Relaxed structures: Pnma Sb2S3(100) on Cc Cu2SiSe3(010)

2 cells of Sb2S3(100) on 2 of Cu2SiSe3(010), with [010] along [101]; the film is strained by +1.4% and −3.7% in the plane and +1.1% along its normal. The learned potential PET-MAD placed the film on the substrate, for up to three pairs of terminations. DFT then relaxed up to 6 Å on each side of the interface, with the rest of the substrate held and the rest of the film rigid, and the same atoms of each slab alone.

The strained slab of Pnma Sb2S3(100) alone (48 S and 32 Sb atoms), relaxed in r2SCAN+rVV10:
80
Lattice="-4.5452 6.3166 0 -8.761 -6.3166 0 0 0 35.84" pbc="T T F"
S -8.583 -4.043 6.823
S -10.854 -0.886 6.822
Sb -8.412 -1.524 7.546
Sb -10.685 1.634 7.545
S -3.235 2.211 7.653
S -5.508 5.369 7.654
S -5.81 -2.049 8.752
S -8.085 1.11 8.754
Sb -1.177 1.295 8.824
Sb -3.45 4.452 8.825
Sb -5.238 0.764 9.57
Sb -7.511 3.923 9.57
S -9.168 -2.068 9.804
S -11.442 1.093 9.803
S -3.044 -0.056 10.64
S -5.316 3.103 10.639
Sb -6.666 -2.657 10.982
Sb -8.938 0.502 10.984
S -6.387 -0.062 11.649
S -8.658 3.095 11.649
S -9.639 -4.807 12.658
S -11.912 -1.649 12.658
Sb -3.409 2.1 13.304
Sb -5.681 5.258 13.304
S -8.592 -1.655 13.597
S -10.865 1.504 13.597
S -3.653 -0.501 14.473
S -5.925 2.657 14.473
Sb -8.44 -3.946 14.736
Sb -10.713 -0.787 14.736
Sb -6.564 -0.193 15.311
Sb -8.837 2.965 15.311
S -2.581 2.682 15.571
S -4.853 5.84 15.571
S -6.407 -2.477 16.458
S -8.68 0.681 16.458
Sb -2.828 0.074 16.744
Sb -5.101 3.232 16.744
S -5.361 0.668 17.385
S -7.633 3.827 17.385
S -8.611 -4.07 18.431
S -10.884 -0.912 18.431
Sb -8.353 -1.502 19.082
Sb -10.626 1.656 19.082
S -3.166 2.25 19.372
S -5.439 5.409 19.372
S -5.836 -2.062 20.259
S -8.109 1.097 20.259
Sb -1.043 1.389 20.508
Sb -3.315 4.547 20.508
Sb -5.19 0.796 21.093
Sb -7.463 3.954 21.093
S -9.169 -2.084 21.351
S -11.442 1.074 21.351
S -3.075 -0.079 22.235
S -5.348 3.08 22.235
Sb -6.649 -2.642 22.529
Sb -8.921 0.517 22.529
S -6.395 -0.073 23.175
S -8.668 3.085 23.175
S -9.622 -4.808 24.188
S -11.894 -1.649 24.188
Sb -3.405 2.072 24.866
Sb -5.677 5.23 24.866
S -8.56 -1.639 25.208
S -10.832 1.52 25.208
S -3.63 -0.492 26.021
S -5.903 2.667 26.021
Sb -8.49 -3.989 26.277
Sb -10.762 -0.83 26.277
Sb -6.704 -0.305 26.994
Sb -8.977 2.854 26.994
S -2.543 2.695 27.091
S -4.816 5.853 27.091
S -6.46 -2.53 28.182
S -8.733 0.628 28.182
Sb -2.894 0.049 28.288
Sb -5.167 3.208 28.288
S -5.325 0.688 29
S -7.598 3.846 29
